Relaxed point defects in BiNbO4 (Pnna)

Each is one defect in a periodic cell, named by the atoms that it adds and removes. Nearby atoms may have rearranged, and its site needn't be the most stable one. Unless it was free, the lattice is the bulk crystal's, which may come from another functional.

One O vacancy (Bi16Nb16O63, charge +1, atomic moments summing to 0.9 μB), loosely relaxed in r2SCAN:
95
Lattice="11.42 0 0 5.71 0 -10.031 0 11.7281 0" pbc="T T T"
O 7.77 9.485 -9.976
O 16.334 9.508 -9.991
O 10.603 9.492 -9.948
O 13.8 4.74 -9.606
O 11.866 7.023 -9.6
O 7.978 4.738 -9.458
O 6.127 7.052 -9.549
Nb 8.102 2.779 -9.085
Bi 10.016 5.839 -8.878
Bi 15.641 5.891 -8.862
Nb 13.445 2.941 -8.812
Nb 12.298 8.79 -8.758
Nb 6.56 8.823 -8.716
Bi 15.677 0.007 -8.626
Bi 10.065 11.592 -8.649
O 8.104 1.143 -7.999
O 13.807 1.177 -7.909
O 11.888 10.55 -7.888
O 6.137 10.606 -7.895
O 9.304 3.573 -7.591
O 12.175 3.63 -7.556
O 15.153 3.618 -7.614
O 4.884 8.145 -7.508
O 10.609 8.095 -7.521
O 13.476 8.109 -7.469
O 7.722 8.094 -7.399
O 5.321 1.291 -7.233
O 10.977 1.13 -7.129
O 9.009 10.566 -7.099
O 14.749 10.615 -7.032
Bi 12.847 0.04 -6.356
Bi 7.146 0.087 -6.421
Nb 10.636 2.92 -6.324
Nb 4.731 2.857 -6.169
Nb 3.699 8.81 -6.221
Nb 9.451 8.818 -6.23
Bi 12.838 5.858 -6.128
Bi 7.234 5.985 -6.142
O 5.264 4.694 -5.597
O 10.943 4.708 -5.449
O 3.29 7.009 -5.415
O 9.039 7.055 -5.367
O 6.51 2.367 -5.228
O 9.309 2.214 -5.096
O 3.53 2.061 -5.041
O 12.164 2.223 -5.016
O 7.781 9.516 -4.983
O 10.64 9.514 -4.962
O 13.472 9.492 -4.983
O 4.887 9.453 -4.908
O 13.857 4.613 -4.695
O 8.149 4.759 -4.605
O 6.18 7.026 -4.636
O 11.896 7.002 -4.565
Bi 4.314 5.793 -3.98
Nb 7.858 2.928 -3.908
Bi 10.025 5.833 -3.858
Nb 13.368 2.92 -3.698
Nb 6.583 8.804 -3.74
Nb 12.285 8.774 -3.714
Bi 10.016 0.002 -3.606
Bi 4.241 11.636 -3.584
O 8.057 1.138 -3.002
O 2.358 1.131 -2.896
O 6.133 10.523 -2.856
O 11.858 10.55 -2.87
O 6.477 3.674 -2.653
O 3.632 3.58 -2.609
O 9.353 3.587 -2.553
O 12.159 3.695 -2.506
O 4.914 8.032 -2.471
O 10.605 8.09 -2.517
O 2.043 8.105 -2.409
O 7.745 8.067 -2.445
O 5.272 1.141 -2.152
O 10.965 1.164 -2.054
O 9.009 10.567 -2.103
O 3.29 10.537 -2.024
Nb 5.088 3.017 -1.497
Bi 7.141 0.037 -1.407
Bi 1.405 11.699 -1.352
Nb 10.557 2.949 -1.216
Nb 3.725 8.742 -1.217
Nb 9.432 8.818 -1.235
Bi 7.154 5.944 -1.125
Bi 1.381 5.887 -1.028
O 5.183 4.717 -0.456
O 10.898 4.746 -0.384
O 8.993 7.049 -0.387
O 3.283 7.013 -0.323
O 3.701 2.15 -0.167
O 6.536 2.287 -0.101
O 9.317 2.204 -0.007
O 0.801 2.353 -0.001
O 7.762 9.5 -0.005

One Nb vacancy (Bi16Nb15O64, charge -5), loosely relaxed in r2SCAN:
95
Lattice="11.42 0 0 5.71 0 -10.031 0 11.7281 0" pbc="T T T"
O 5.941 1.537 -10.029
O 12.119 2.139 -10.001
O 10.656 9.476 -10.026
O 8.135 4.675 -9.61
O 13.834 4.668 -9.602
O 6.189 6.977 -9.582
O 11.949 7.014 -9.603
Bi 9.836 5.656 -8.878
Bi 15.846 0.227 -8.788
Nb 13.321 2.934 -8.779
Bi 15.852 5.683 -8.794
Nb 6.552 8.794 -8.776
Nb 12.267 8.794 -8.778
Bi 9.819 0.224 -8.67
O 6.183 10.624 -7.999
O 11.951 10.585 -7.973
O 8.129 1.205 -7.913
O 13.827 1.213 -7.927
O 12.087 3.708 -7.568
O 4.911 8.116 -7.561
O 10.629 8.135 -7.571
O 5.928 4.298 -7.533
O 7.742 8.124 -7.475
O 13.471 8.135 -7.471
O 14.845 3.66 -7.402
O 9.33 3.937 -7.272
O 10.974 1.24 -7.161
O 5.254 1.302 -7.14
O 9.023 10.571 -7.07
O 14.785 10.622 -7.084
Bi 7.155 0.152 -6.466
Bi 12.874 11.721 -6.462
Nb 10.514 2.991 -6.262
Nb 4.92 3.109 -6.342
Nb 9.432 8.817 -6.298
Nb 3.718 8.87 -6.307
Bi 7.128 5.77 -6.098
Bi 12.869 5.864 -6.127
O 3.319 7.042 -5.448
O 9.08 7.036 -5.402
O 11.065 4.69 -5.282
O 6.647 2.39 -5.192
O 12.285 2.328 -5.083
O 5.301 4.708 -5.131
O 13.489 9.533 -5.052
O 9.4 2.162 -4.98
O 4.917 9.478 -4.977
O 7.824 9.484 -4.968
O 10.661 9.5 -5.043
O 3.722 2.384 -4.923
O 11.872 7.062 -4.652
O 6.142 7.058 -4.609
O 8.16 4.733 -4.501
O 13.774 4.803 -4.497
Bi 10.029 5.909 -3.863
Nb 13.501 2.929 -3.809
Bi 4.231 5.967 -3.806
Nb 6.595 8.774 -3.759
Nb 12.304 8.809 -3.769
Nb 7.771 2.923 -3.72
Bi 9.925 11.635 -3.725
Bi 4.303 11.698 -3.663
O 2.445 1.127 -2.991
O 8.063 1.064 -2.999
O 6.159 10.532 -2.896
O 11.839 10.533 -2.942
O 9.425 3.466 -2.551
O 2.102 8.1 -2.554
O 10.605 8.115 -2.587
O 3.682 3.718 -2.509
O 7.77 8.039 -2.476
O 4.938 8.099 -2.521
O 10.998 1.144 -2.386
O 6.57 3.538 -2.432
O 12.371 3.454 -2.306
O 5.34 1.167 -2.23
O 3.36 10.541 -2.139
O 9.014 10.541 -2.093
Bi 1.395 0.069 -1.425
Bi 7.135 11.709 -1.397
Nb 4.811 2.882 -1.254
Nb 10.65 2.774 -1.196
Nb 9.431 8.732 -1.226
Nb 3.728 8.777 -1.23
Bi 1.471 5.691 -1.064
Bi 7.175 5.865 -1.062
O 3.349 7.009 -0.473
O 10.983 4.577 -0.385
O 9.095 6.966 -0.447
O 5.286 4.614 -0.339
O 3.643 1.952 -0.209
O 7.778 9.437 -0.056
O 9.19 2.237 -0.041
O 2.056 9.445 -0.039
O 10.651 9.489 -0.014

One Nb vacancy (Bi16Nb15O64, charge -4, atomic moments summing to 0.9 μB), loosely relaxed in r2SCAN:
95
Lattice="11.42 0 0 5.71 0 -10.031 0 11.7281 0" pbc="T T T"
O 15.134 2.267 -9.925
O 8.176 4.692 -9.582
O 13.891 4.656 -9.636
O 6.2 6.996 -9.625
O 11.976 7.014 -9.59
Bi 15.865 5.705 -8.862
Bi 15.787 0.143 -8.777
Nb 13.342 2.952 -8.772
Bi 9.885 5.66 -8.849
Nb 6.548 8.792 -8.794
Nb 12.268 8.8 -8.768
Bi 9.786 0.221 -8.648
O 6.146 10.603 -7.993
O 11.933 10.588 -7.965
O 8.108 1.21 -7.873
O 13.798 1.223 -7.925
O 12.02 3.704 -7.663
O 5.927 4.216 -7.559
O 4.904 8.129 -7.595
O 10.615 8.137 -7.579
O 7.758 8.151 -7.517
O 13.451 8.129 -7.43
O 14.763 3.723 -7.309
O 10.949 1.249 -7.155
O 5.212 1.294 -7.171
O 9.278 3.977 -7.207
O 14.754 10.615 -7.054
O 9.002 10.58 -7.023
Bi 12.841 0.003 -6.457
Bi 7.115 0.118 -6.466
Nb 4.889 3.102 -6.393
Nb 10.493 3.003 -6.26
Nb 9.44 8.824 -6.292
Nb 3.714 8.856 -6.315
Bi 7.131 5.73 -6.108
Bi 12.916 5.853 -6.137
O 3.341 7.028 -5.439
O 9.071 7.027 -5.424
O 11.09 4.694 -5.305
O 6.601 2.345 -5.184
O 5.305 4.679 -5.156
O 12.293 2.359 -5.11
O 4.932 9.453 -4.998
O 10.683 9.507 -5.046
O 13.513 9.531 -4.998
O 9.405 2.187 -4.939
O 3.721 2.329 -4.895
O 7.833 9.457 -4.945
O 11.899 7.056 -4.665
O 6.168 7.023 -4.585
O 8.174 4.705 -4.515
O 13.788 4.798 -4.481
Bi 10.048 5.926 -3.893
Nb 7.715 2.905 -3.767
Nb 13.529 2.918 -3.838
Bi 4.26 5.938 -3.807
Nb 6.573 8.768 -3.763
Nb 12.305 8.786 -3.772
Bi 9.878 11.646 -3.732
Bi 4.288 11.718 -3.68
O 2.413 1.1 -2.999
O 8.052 1.086 -2.974
O 6.126 10.534 -2.912
O 11.806 10.52 -2.902
O 10.559 8.108 -2.634
O 9.392 3.478 -2.483
O 6.556 3.594 -2.48
O 3.671 3.7 -2.493
O 2.063 8.122 -2.495
O 4.877 8.113 -2.534
O 10.976 1.159 -2.419
O 7.719 8.061 -2.428
O 5.327 1.187 -2.252
O 12.39 3.419 -2.289
O 3.326 10.599 -2.094
O 8.985 10.553 -2.091
Bi 1.411 11.713 -1.467
Bi 7.093 11.696 -1.4
Nb 10.663 2.798 -1.302
Nb 4.853 2.911 -1.259
Nb 9.418 8.743 -1.247
Nb 3.718 8.78 -1.204
Bi 1.515 5.664 -1.062
Bi 7.187 5.874 -1.074
O 9.118 6.965 -0.454
O 5.309 4.649 -0.364
O 11.05 4.579 -0.413
O 3.338 7.081 -0.368
O 3.766 2.006 -0.11
O 6.567 2.18 -0.09
O 10.655 9.493 -0.053
O 2.018 9.58 -0.064
O 0.285 1.345 -0.01
O 7.804 9.437 -0.016
O 4.968 9.485 -0.007

One Bi vacancy (Bi15Nb16O64, charge -3), loosely relaxed in r2SCAN:
95
Lattice="11.42 0 0 5.71 0 -10.031 0 11.7281 0" pbc="T T T"
O 15.078 2.258 -10
O 10.629 9.481 -10.015
O 8.123 4.704 -9.577
O 13.809 4.713 -9.612
O 6.158 7.022 -9.575
O 11.887 7.016 -9.619
Bi 9.975 5.855 -8.896
Bi 15.722 5.873 -8.895
Nb 13.425 2.936 -8.759
Nb 12.272 8.788 -8.757
Nb 7.688 2.836 -8.728
Nb 6.59 8.892 -8.724
Bi 9.908 0.052 -8.619
Bi 15.79 11.681 -8.619
O 8.17 1.199 -7.994
O 6.112 10.537 -8.007
O 11.918 10.575 -7.957
O 13.783 1.159 -7.944
O 9.354 3.65 -7.507
O 12.185 3.619 -7.507
O 6.494 3.655 -7.483
O 15.012 3.685 -7.519
O 4.919 8.092 -7.514
O 7.775 8.063 -7.478
O 10.68 8.056 -7.533
O 13.511 8.099 -7.511
O 5.137 1.264 -7.202
O 9.126 10.458 -7.222
O 10.937 1.141 -7.066
O 14.753 10.582 -7.077
Bi 12.847 11.724 -6.416
Nb 4.861 2.892 -6.317
Nb 10.55 2.932 -6.259
Nb 3.728 8.801 -6.254
Nb 9.415 8.843 -6.318
Bi 7.142 5.866 -6.165
Bi 12.851 5.864 -6.144
O 5.217 4.778 -5.502
O 9.066 6.956 -5.505
O 10.997 4.693 -5.408
O 3.285 7.035 -5.414
O 13.457 9.492 -5.053
O 3.654 2.235 -4.987
O 12.237 2.231 -5.045
O 6.429 2.36 -4.955
O 7.847 9.377 -4.96
O 10.626 9.512 -5.003
O 9.4 2.291 -4.914
O 4.878 9.452 -4.92
O 8.094 4.713 -4.596
O 13.808 4.713 -4.608
O 6.179 7.029 -4.613
O 11.882 7.024 -4.623
Bi 4.302 5.847 -3.925
Bi 9.978 5.886 -3.925
Nb 7.703 2.934 -3.769
Nb 13.441 2.924 -3.778
Nb 6.578 8.796 -3.769
Nb 12.255 8.804 -3.776
Bi 4.337 0.002 -3.663
Bi 9.94 -0.001 -3.665
O 2.424 1.152 -2.924
O 8.112 1.167 -2.885
O 6.164 10.564 -2.89
O 11.857 10.585 -2.939
O 3.713 3.635 -2.59
O 10.559 8.107 -2.606
O 12.263 3.593 -2.465
O 9.397 3.669 -2.506
O 2.013 8.129 -2.473
O 4.878 8.066 -2.519
O 6.576 3.665 -2.42
O 7.702 8.053 -2.43
O 10.943 1.145 -2.119
O 5.28 1.164 -2.111
O 3.327 10.578 -2.127
O 8.995 10.56 -2.119
Bi 1.425 0 -1.408
Bi 7.137 -0.001 -1.369
Nb 10.571 2.922 -1.251
Nb 4.881 2.955 -1.271
Nb 3.711 8.808 -1.251
Nb 9.396 8.775 -1.269
Bi 7.141 5.861 -1.128
Bi 1.43 5.864 -1.042
O 5.244 4.728 -0.415
O 10.988 4.679 -0.363
O 3.299 7.043 -0.377
O 9.045 6.991 -0.431
O 0.794 2.192 -0.041
O 6.52 2.246 -0.03
O 3.659 2.317 -0.025
O 10.628 9.408 -0.036
O 2.067 9.52 -0.043
O 7.762 9.468 -0.035

One interstitial O atom (Bi16Nb16O65, charge -2), loosely relaxed in r2SCAN:
97
Lattice="11.42 0 0 5.71 0 -10.031 0 11.7281 0" pbc="T T T"
O 9.435 2.22 -9.964
O 15.167 2.297 -9.973
O 10.603 9.526 -10.002
O 16.324 9.488 -10.002
O 11.857 7.052 -9.697
O 8.06 4.711 -9.605
O 13.79 4.708 -9.581
O 6.143 7.025 -9.645
Bi 9.898 5.823 -8.905
Bi 15.707 5.899 -8.909
Nb 13.416 2.893 -8.793
Nb 6.579 8.768 -8.757
Nb 12.298 8.753 -8.811
O 7.078 0.83 -8.669
Nb 7.777 2.783 -8.732
Bi 10.101 11.705 -8.618
Bi 15.874 11.718 -8.63
O 13.88 1.109 -8.021
O 11.919 10.541 -7.936
O 6.059 10.352 -7.742
O 12.15 3.526 -7.555
O 9.316 3.92 -7.605
O 4.907 7.948 -7.558
O 13.501 8.019 -7.577
O 6.479 3.451 -7.53
O 15.03 3.589 -7.485
O 7.8 7.993 -7.531
O 10.66 8.113 -7.539
O 8.862 1.622 -7.346
O 9.013 10.518 -7.218
O 14.736 10.469 -7.245
O 11.179 1.075 -7.096
O 5.085 1.046 -6.879
Bi 7.236 0.146 -6.604
Nb 10.415 2.795 -6.418
Bi 12.977 11.69 -6.446
Nb 3.731 8.765 -6.317
Nb 9.42 8.761 -6.284
Nb 4.844 2.92 -6.243
Bi 12.793 5.805 -6.182
Bi 7.178 5.862 -6.149
O 10.914 4.657 -5.545
O 3.282 7.001 -5.468
O 5.269 4.713 -5.446
O 9.034 6.996 -5.435
O 12.199 2.258 -5.104
O 13.439 9.442 -5.138
O 7.759 9.468 -5.079
O 6.565 2.276 -5.03
O 4.869 9.443 -4.999
O 10.584 9.496 -5.006
O 3.693 2.28 -4.878
O 9.468 2.307 -4.868
O 13.846 4.684 -4.683
O 8.1 4.712 -4.588
O 6.17 7.024 -4.634
O 11.887 6.99 -4.634
Bi 4.271 5.878 -3.95
Bi 10.031 5.713 -3.927
Nb 13.344 2.942 -3.823
Nb 6.574 8.81 -3.793
Nb 12.263 8.789 -3.806
Nb 7.732 2.938 -3.714
Bi 4.251 0.038 -3.642
Bi 10.005 0.003 -3.646
O 6.16 10.595 -2.973
O 11.892 10.591 -2.982
O 2.373 1.204 -2.923
O 8.118 1.164 -2.89
O 12.101 3.799 -2.695
O 6.481 3.642 -2.476
O 3.577 3.676 -2.458
O 9.342 3.68 -2.507
O 4.901 8.13 -2.54
O 7.752 8.122 -2.498
O 10.623 8.125 -2.544
O 2.06 8.174 -2.533
O 5.241 1.181 -2.13
O 10.953 1.179 -2.134
O 3.31 10.614 -2.074
O 9.031 10.579 -2.103
Bi 1.414 0.046 -1.38
Bi 7.124 11.707 -1.401
Nb 4.827 2.958 -1.281
Nb 3.706 8.806 -1.258
Nb 9.431 8.798 -1.264
Nb 10.631 2.96 -1.241
Bi 1.41 5.811 -1.126
Bi 7.142 5.836 -1.113
O 10.908 4.798 -0.48
O 3.278 7.044 -0.46
O 5.26 4.689 -0.378
O 9.001 7.04 -0.401
O 0.955 2.529 -0.345
O 6.565 2.199 -0.084
O 7.746 9.501 -0.07
O 2.03 9.51 -0.003

One interstitial O atom (Bi16Nb16O65, charge -1, atomic moments summing to 0.9 μB), loosely relaxed in r2SCAN:
97
Lattice="11.42 0 0 5.71 0 -10.031 0 11.7281 0" pbc="T T T"
O 15.165 2.263 -9.957
O 10.601 9.532 -10.007
O 16.318 9.48 -10.018
O 9.475 2.249 -9.92
O 6.142 7.013 -9.654
O 11.858 7.052 -9.7
O 8.081 4.692 -9.615
O 13.799 4.701 -9.592
Bi 9.932 5.858 -8.922
Bi 15.705 5.893 -8.914
O 7.117 0.946 -8.801
Nb 13.413 2.9 -8.781
Nb 6.572 8.772 -8.787
Nb 12.299 8.757 -8.81
Nb 7.847 2.847 -8.66
Bi 15.798 11.711 -8.653
Bi 10.123 11.722 -8.62
O 13.866 1.114 -7.995
O 11.922 10.55 -7.933
O 6.091 10.422 -7.826
O 9.351 3.924 -7.565
O 4.907 7.989 -7.568
O 13.493 8.017 -7.574
O 10.637 8.125 -7.562
O 6.501 3.492 -7.499
O 12.156 3.524 -7.536
O 15.03 3.611 -7.493
O 7.781 8.017 -7.543
O 8.811 1.602 -7.308
O 8.995 10.543 -7.242
O 14.732 10.478 -7.231
O 11.16 1.081 -7.059
O 5.116 1.074 -6.954
Bi 7.203 0.121 -6.57
Nb 10.428 2.805 -6.369
Bi 12.969 11.681 -6.419
Nb 4.837 2.924 -6.259
Nb 3.721 8.754 -6.309
Nb 9.406 8.791 -6.308
Bi 12.802 5.787 -6.166
Bi 7.149 5.865 -6.161
O 10.928 4.656 -5.508
O 3.289 6.989 -5.465
O 9.008 7.016 -5.456
O 5.263 4.696 -5.426
O 13.43 9.444 -5.151
O 12.184 2.279 -5.058
O 7.737 9.514 -5.108
O 6.536 2.218 -5.031
O 4.865 9.456 -5.006
O 10.571 9.506 -5.025
O 3.674 2.276 -4.907
O 9.46 2.32 -4.835
O 11.86 7.001 -4.66
O 8.092 4.703 -4.614
O 13.814 4.7 -4.613
O 6.159 7.03 -4.644
Bi 10.003 5.791 -3.961
Bi 4.272 5.876 -3.928
Nb 13.371 2.922 -3.796
Nb 6.575 8.812 -3.807
Nb 12.264 8.784 -3.812
Nb 7.697 2.934 -3.747
Bi 4.274 0.028 -3.646
Bi 10.003 0.005 -3.636
O 6.17 10.593 -2.975
O 11.885 10.584 -3.001
O 2.391 1.175 -2.927
O 8.116 1.183 -2.881
O 10.622 8.122 -2.565
O 2.069 8.154 -2.557
O 6.477 3.647 -2.492
O 3.598 3.659 -2.458
O 9.299 3.704 -2.474
O 12.163 3.68 -2.538
O 4.92 8.126 -2.545
O 7.767 8.119 -2.532
O 5.239 1.168 -2.113
O 10.947 1.167 -2.095
O 3.321 10.584 -2.106
O 9.026 10.578 -2.108
Bi 1.428 11.725 -1.397
Bi 7.123 11.712 -1.399
Nb 4.844 2.952 -1.267
Nb 10.544 2.958 -1.278
Nb 3.719 8.799 -1.267
Nb 9.427 8.791 -1.28
Bi 1.413 5.796 -1.128
Bi 7.144 5.832 -1.125
O 3.282 7.023 -0.477
O 5.276 4.696 -0.383
O 10.956 4.716 -0.415
O 9.019 7.018 -0.431
O 0.981 2.429 -0.265
O 6.58 2.205 -0.086
O 7.75 9.485 -0.073
O 2.028 9.489 -0.042

One interstitial Nb atom (Bi16Nb17O64, charge +5), relaxed in r2SCAN:
97
Lattice="11.42 0 0 5.71 0 -10.031 0 11.7281 0" pbc="T T T"
O 12.346 2.124 -10.017
O 9.501 2.165 -10.01
O 13.526 9.413 -10.017
O 15.25 2.214 -9.909
O 7.974 9.621 -9.79
O 6.245 7.045 -9.656
O 8.116 4.669 -9.57
O 13.901 4.699 -9.583
O 11.874 6.938 -9.61
Bi 9.668 11.136 -8.957
Bi 9.951 5.918 -8.889
Bi 15.851 5.966 -8.898
Nb 11.002 2.56 -8.775
Nb 7.658 2.872 -8.786
Nb 12.271 8.741 -8.799
Nb 13.981 2.989 -8.684
Nb 6.622 8.779 -8.728
Bi 15.711 11.659 -8.609
O 8 1.074 -8.052
O 11.742 10.546 -8.099
O 13.808 1.166 -7.888
O 6.095 10.5 -7.861
O 12.209 3.618 -7.667
O 4.851 8.085 -7.656
O 9.512 3.508 -7.602
O 10.559 8.064 -7.578
O 6.506 3.539 -7.501
O 10.894 1.262 -7.353
O 15.15 3.688 -7.399
O 7.715 8.031 -7.403
O 13.373 8.096 -7.415
O 14.61 10.519 -7.153
O 8.961 10.481 -7.095
O 5.19 1.112 -7.034
Bi 12.729 11.624 -6.535
Bi 7.139 11.702 -6.407
Nb 3.748 8.813 -6.297
Bi 12.873 6 -6.184
Nb 9.449 8.753 -6.222
Nb 5.017 2.853 -6.085
Bi 7.206 5.841 -6.102
Nb 10.555 2.988 -5.959
O 3.317 7.024 -5.491
O 5.331 4.691 -5.409
O 10.911 4.729 -5.384
O 9.035 7.025 -5.333
O 12.2 2.183 -5.196
O 4.983 9.511 -5.096
O 10.721 9.516 -5.066
O 6.565 2.206 -5.01
O 9.323 2.183 -4.869
O 3.714 2.303 -4.85
O 7.863 9.518 -4.942
O 13.578 9.497 -4.93
O 13.807 4.681 -4.701
O 6.171 7.047 -4.66
O 11.906 7.035 -4.571
O 8.153 4.652 -4.548
Bi 4.317 5.922 -3.964
Nb 13.378 2.967 -3.875
Bi 10.051 6.015 -3.77
Nb 6.609 8.791 -3.764
Nb 12.275 8.858 -3.763
Nb 7.718 2.962 -3.656
Bi 4.192 11.641 -3.66
Bi 9.898 11.662 -3.614
O 2.331 1.229 -2.942
O 6.084 10.552 -2.945
O 11.793 10.588 -2.931
O 8.036 1.181 -2.839
O 12.054 3.638 -2.674
O 4.814 8.108 -2.681
O 6.307 3.741 -2.575
O 10.501 8.114 -2.648
O 3.377 3.813 -2.458
O 9.192 3.635 -2.363
O 7.685 8.023 -2.421
O 1.918 8.154 -2.325
O 5.165 1.214 -2.184
O 10.885 1.181 -2.142
O 8.931 10.553 -2.061
O 3.265 10.588 -2.043
Nb 4.771 3.013 -1.601
Bi 1.328 0.086 -1.422
Nb 3.657 8.735 -1.385
Bi 7.066 11.652 -1.385
Nb 10.64 2.994 -1.342
Nb 9.455 8.822 -1.233
Bi 1.499 5.81 -1.134
Bi 7.261 5.912 -1.084
O 3.359 6.959 -0.489
O 11.015 4.707 -0.435
O 9.077 7.005 -0.424
O 0.882 2.27 -0.182
O 5.216 4.355 -0.14
O 10.739 9.489 -0.063
O 4.913 9.361 -0.049

One interstitial Nb atom (Bi16Nb17O64, charge +4, atomic moments summing to 0.9 μB), loosely relaxed in r2SCAN:
97
Lattice="11.42 0 0 5.71 0 -10.031 0 11.7281 0" pbc="T T T"
O 9.506 2.154 -10.009
O 13.529 9.42 -10.005
O 15.255 2.21 -9.913
O 7.968 9.617 -9.79
O 8.12 4.674 -9.59
O 13.875 4.706 -9.588
O 11.862 6.946 -9.611
O 6.239 7.037 -9.647
Bi 9.931 5.932 -8.879
Bi 15.827 5.927 -8.905
Bi 9.687 11.188 -8.925
Nb 7.685 2.872 -8.8
Nb 12.273 8.736 -8.796
Nb 11.008 2.603 -8.74
Nb 13.834 2.954 -8.733
Nb 6.617 8.779 -8.733
Bi 15.704 11.669 -8.614
O 11.739 10.528 -8.073
O 8.01 1.069 -8.04
O 13.783 1.124 -7.927
O 6.095 10.497 -7.859
O 9.509 3.534 -7.599
O 4.847 8.072 -7.646
O 10.553 8.068 -7.583
O 6.513 3.536 -7.528
O 12.218 3.651 -7.535
O 10.905 1.23 -7.391
O 15.136 3.636 -7.446
O 7.715 8.032 -7.403
O 13.376 8.083 -7.416
O 14.615 10.513 -7.15
O 8.959 10.491 -7.085
O 5.189 1.102 -7.037
Bi 12.739 11.607 -6.52
Bi 7.118 11.723 -6.399
Nb 3.749 8.803 -6.292
Nb 4.95 2.887 -6.158
Nb 9.446 8.759 -6.221
Bi 7.202 5.851 -6.114
Bi 12.868 5.99 -6.15
Nb 10.61 3.016 -5.965
O 3.317 7.022 -5.47
O 5.321 4.702 -5.436
O 10.898 4.751 -5.34
O 9.039 7.028 -5.338
O 12.208 2.169 -5.16
O 6.568 2.231 -5.053
O 4.983 9.505 -5.092
O 10.723 9.511 -5.069
O 9.339 2.203 -4.906
O 3.721 2.28 -4.862
O 7.863 9.511 -4.937
O 13.569 9.488 -4.939
O 13.821 4.677 -4.685
O 6.175 7.047 -4.659
O 8.137 4.692 -4.535
O 11.903 7.028 -4.537
Bi 4.327 5.905 -3.959
Nb 13.4 2.961 -3.833
Nb 6.604 8.795 -3.759
Nb 12.276 8.854 -3.753
Nb 7.719 2.955 -3.723
Bi 10.014 6.012 -3.747
Bi 4.189 11.654 -3.667
Bi 9.904 11.675 -3.618
O 2.345 1.208 -2.935
O 8.038 1.173 -2.872
O 6.086 10.549 -2.939
O 11.8 10.592 -2.936
O 4.817 8.099 -2.674
O 12.09 3.626 -2.647
O 6.333 3.724 -2.585
O 10.501 8.13 -2.639
O 3.434 3.775 -2.454
O 9.221 3.623 -2.404
O 7.687 8.028 -2.419
O 1.921 8.166 -2.319
O 5.18 1.187 -2.183
O 10.897 1.175 -2.146
O 3.264 10.586 -2.05
O 8.94 10.558 -2.063
Nb 4.826 2.99 -1.566
Bi 1.332 0.078 -1.415
Nb 3.671 8.749 -1.373
Bi 7.066 11.681 -1.395
Nb 10.605 2.97 -1.312
Nb 9.445 8.824 -1.228
Bi 1.483 5.813 -1.136
Bi 7.242 5.905 -1.084
O 3.352 6.971 -0.486
O 11.009 4.709 -0.444
O 9.07 6.999 -0.429
O 0.9 2.257 -0.182
O 6.634 2.19 -0.091
O 5.236 4.389 -0.117
O 4.922 9.377 -0.05
O 10.736 9.482 -0.057

One interstitial Bi atom (Bi17Nb16O64, charge +5), loosely relaxed in r2SCAN:
97
Lattice="11.42 0 0 5.71 0 -10.031 0 11.7281 0" pbc="T T T"
O 13.568 9.405 -9.967
O 15.275 2.212 -9.894
O 8 9.623 -9.762
O 6.256 7.042 -9.651
O 13.907 4.71 -9.561
O 11.884 6.942 -9.606
O 8.117 4.673 -9.542
Bi 9.956 5.977 -8.869
Bi 15.863 5.971 -8.889
Bi 9.654 11.141 -8.942
Bi 10.962 2.626 -8.808
Nb 7.619 2.873 -8.8
Nb 12.273 8.753 -8.793
Nb 13.993 2.992 -8.677
Nb 6.621 8.781 -8.728
Bi 15.683 11.647 -8.612
O 7.975 1.074 -8.061
O 11.724 10.546 -8.099
O 13.757 1.146 -7.947
O 6.083 10.498 -7.872
O 4.819 8.097 -7.7
O 9.478 3.484 -7.554
O 12.289 3.594 -7.563
O 10.506 8.075 -7.636
O 6.47 3.539 -7.524
O 15.155 3.671 -7.389
O 7.686 8.029 -7.382
O 13.332 8.108 -7.374
O 10.861 1.23 -7.246
O 8.941 10.484 -7.083
O 14.599 10.522 -7.14
O 5.163 1.105 -7.033
Bi 12.69 11.649 -6.542
Bi 7.116 11.702 -6.415
Nb 3.742 8.812 -6.305
Bi 12.885 5.982 -6.181
Nb 9.451 8.761 -6.22
Nb 5.025 2.844 -6.067
Bi 7.22 5.845 -6.107
Nb 10.603 2.947 -5.906
O 3.346 7.002 -5.521
O 5.343 4.684 -5.41
O 10.94 4.712 -5.381
O 9.068 7.009 -5.359
O 12.213 2.134 -5.129
O 5.016 9.486 -5.134
O 10.772 9.494 -5.118
O 6.606 2.204 -5.043
O 7.902 9.497 -4.909
O 13.629 9.48 -4.879
O 9.368 2.187 -4.789
O 3.735 2.295 -4.823
O 13.822 4.663 -4.706
O 8.183 4.639 -4.571
O 6.201 7.034 -4.643
O 11.938 7.021 -4.55
Bi 4.335 5.926 -3.969
Nb 13.391 2.975 -3.837
Bi 10.077 6.018 -3.777
Nb 6.608 8.797 -3.757
Nb 12.287 8.859 -3.751
Nb 7.73 2.975 -3.663
Bi 4.153 11.607 -3.694
Bi 9.87 11.664 -3.597
O 6.064 10.558 -2.977
O 2.343 1.235 -2.913
O 11.787 10.596 -2.948
O 8.02 1.19 -2.823
O 12.042 3.652 -2.676
O 4.788 8.111 -2.707
O 10.474 8.132 -2.68
O 6.282 3.79 -2.644
O 3.383 3.819 -2.449
O 7.654 8.035 -2.38
O 5.165 1.21 -2.266
O 9.157 3.656 -2.334
O 1.897 8.161 -2.287
O 10.873 1.192 -2.154
O 3.253 10.593 -2.037
O 8.914 10.568 -2.029
Nb 4.808 2.993 -1.662
Bi 1.312 0.088 -1.419
Nb 3.662 8.748 -1.384
Bi 7.02 11.68 -1.38
Nb 10.621 3.001 -1.34
Nb 9.458 8.833 -1.235
Bi 1.513 5.806 -1.121
Bi 7.284 5.924 -1.08
O 3.364 6.977 -0.472
O 11.023 4.706 -0.435
O 9.099 7.004 -0.429
O 6.689 2.172 -0.155
O 0.877 2.268 -0.212
O 5.188 4.376 -0.163
O 3.719 2.111 -0.066
O 4.943 9.384 -0.086
O 10.775 9.49 -0.099
